Relaxed structures from a DFT study of these cases:
- MoO2Cl2 adsorbed on a full inhibitor layer of pyridine (bound by pyridine → pyridine*; 2.1 per nm²), less one molecule per cell, on amorphous SiO2 with 4.1 OH per nm²
- the reaction O-H* + MoO2Cl2 → O-MoO2Cl* + HCl at a full inhibitor layer of pyridine (bound by pyridine → pyridine*; 2.1 per nm²), less one molecule per cell, on amorphous SiO2 with 4.1 OH per nm²
- the reaction O-H* + MoO2Cl2 → O-MoO2Cl* + HCl at a full inhibitor layer of pyridine (bound by pyridine → pyridine*; 2.1 per nm²) on amorphous SiO2 with 4.1 OH per nm²
- MoO2Cl2 adsorbed on a full inhibitor layer of pyridine (bound by pyridine → pyridine*; 2.1 per nm²) on amorphous SiO2 with 4.1 OH per nm²

They can include metastable forms and reference structures, such as a clean host or a free molecule. Learned potentials proposed many of the starting structures, and made any amorphous part.

A slab (C10ClH21MoN2O62Si29), relaxed in r2SCAN+rVV10 with the first 34 atoms held:
126
Lattice="12.0481 0 0 -0.1842 12.0409 0 0 0 27.5" pbc="T T F"
H 6.495 8.504 6
H 1.397 2.37 6.221
H 5.891 4.253 6.189
H 11.44 11.547 6.235
O 0.269 11.591 6.618
O 0.771 2.226 6.933
O 8.161 3.645 7.092
H 10.633 4.226 7.212
Si 6.606 3.958 7.436
Si 6.571 8.685 7.449
Si 0.771 0.764 7.654
O 7.192 10.182 7.743
H 2.94 4.14 7.884
Si 9.444 3.98 8.027
O 5.941 2.668 8.148
O 7.549 7.546 8.092
O 5.076 8.57 8.086
O 2.237 0.405 8.21
O 6.488 5.182 8.481
O 9.145 0.083 8.704
O 11.695 0.874 8.784
O 9.067 5.368 8.81
O 3.884 10.753 8.875
O 9.703 2.679 8.951
Si 7.654 6.183 8.968
Si 7.948 10.878 9
Si 3.326 0.06 9.347
Si 10.2 1.178 9.301
Si 4.285 9.267 9.312
O 8.806 9.659 9.647
O 2.968 8.441 9.835
O 6.863 11.426 10.101
O 5.329 9.28 10.562
O 2.308 11.819 10.685
Si 3.015 4.289 9.329
O 3.017 5.886 9.457
O 4.473 1.163 9.662
Si 5.368 2.514 9.669
O 4.383 3.744 9.99
O 1.805 3.576 10.143
O 7.308 6.417 10.536
Si 2.852 7.017 10.566
O 6.535 2.631 10.804
O 10.358 1.097 10.901
Si 9.189 9.466 11.219
O 1.411 6.78 11.271
O 10.68 9.966 11.508
O 11.738 3.274 11.57
O 4.129 7.034 11.579
Si 1.306 3.305 11.664
O 8.98 7.953 11.719
Si 7.112 11.499 11.704
O 9.056 3.185 11.771
Si 10.459 2.354 11.929
Si 4.951 8.408 11.911
O 7.973 0.869 12.018
Si 7.622 2.442 11.998
Si 7.629 7.088 11.964
Si 1.992 0.274 12.135
O 8.171 10.359 12.105
O 1.946 1.906 12.22
O 0.322 11.767 12.359
O 6.39 8.001 12.498
O 1.743 4.563 12.621
Si 1.213 6.106 12.739
O 5.87 11.353 12.734
O 3.968 9.278 12.846
Si 11.421 10.554 12.82
O 7.883 6.044 13.175
O 11.758 6.107 13.341
O 2.739 11.629 13.28
O 10.713 1.81 13.414
O 0.248 9.305 13.364
O 7.142 2.766 13.51
O 1.999 7.168 13.702
O 10.364 11.199 13.879
Si 3.356 10.282 13.956
Si 1.187 8.435 14.362
Si 5.928 11.328 14.382
Si 10.322 0.672 14.507
H 8 10.481 14.532
Si 8.326 6.421 14.691
O 9.763 7.171 14.667
O 8.738 0.911 14.78
Si 11.24 6.548 14.841
Si 7.416 1.857 14.858
O 2.297 9.48 14.89
O 7.114 10.318 14.884
O 4.549 10.725 14.935
O 6.205 0.78 14.959
H 3.394 1.69 15
H 0.993 2.412 15.055
O 7.295 7.492 15.364
O 0.188 7.718 15.421
C 3.111 2.632 15.455
C 1.783 3.03 15.469
O 8.469 5.087 15.604
O 11.222 0.898 15.796
O 11.132 5.292 15.837
H 9.402 4.941 15.888
C 4.064 3.457 16.037
H 7.685 3.694 16.05
N 1.393 4.186 16.016
H -0.037 4.739 15.957
H 5.106 3.165 16.068
O 7.344 2.782 16.16
H 11.654 0.141 16.325
C 3.658 4.664 16.593
C 2.314 4.991 16.556
O 9.068 9.572 16.594
Mo 7.649 8.683 16.794
H 1.915 0.701 16.912
H 1.943 5.924 16.968
H 4.371 5.337 17.051
N 0.394 11.197 17.138
C 1.601 11.742 17.312
H 11.226 9.568 17.453
C 0.17 9.973 17.62
Cl 5.955 9.88 17.738
O 8.017 7.614 18.036
C 2.635 11.092 17.964
H 3.597 11.575 18.069
C 1.148 9.25 18.29
C 2.402 9.817 18.462
H 0.92 8.26 18.664
H 3.189 9.277 18.974
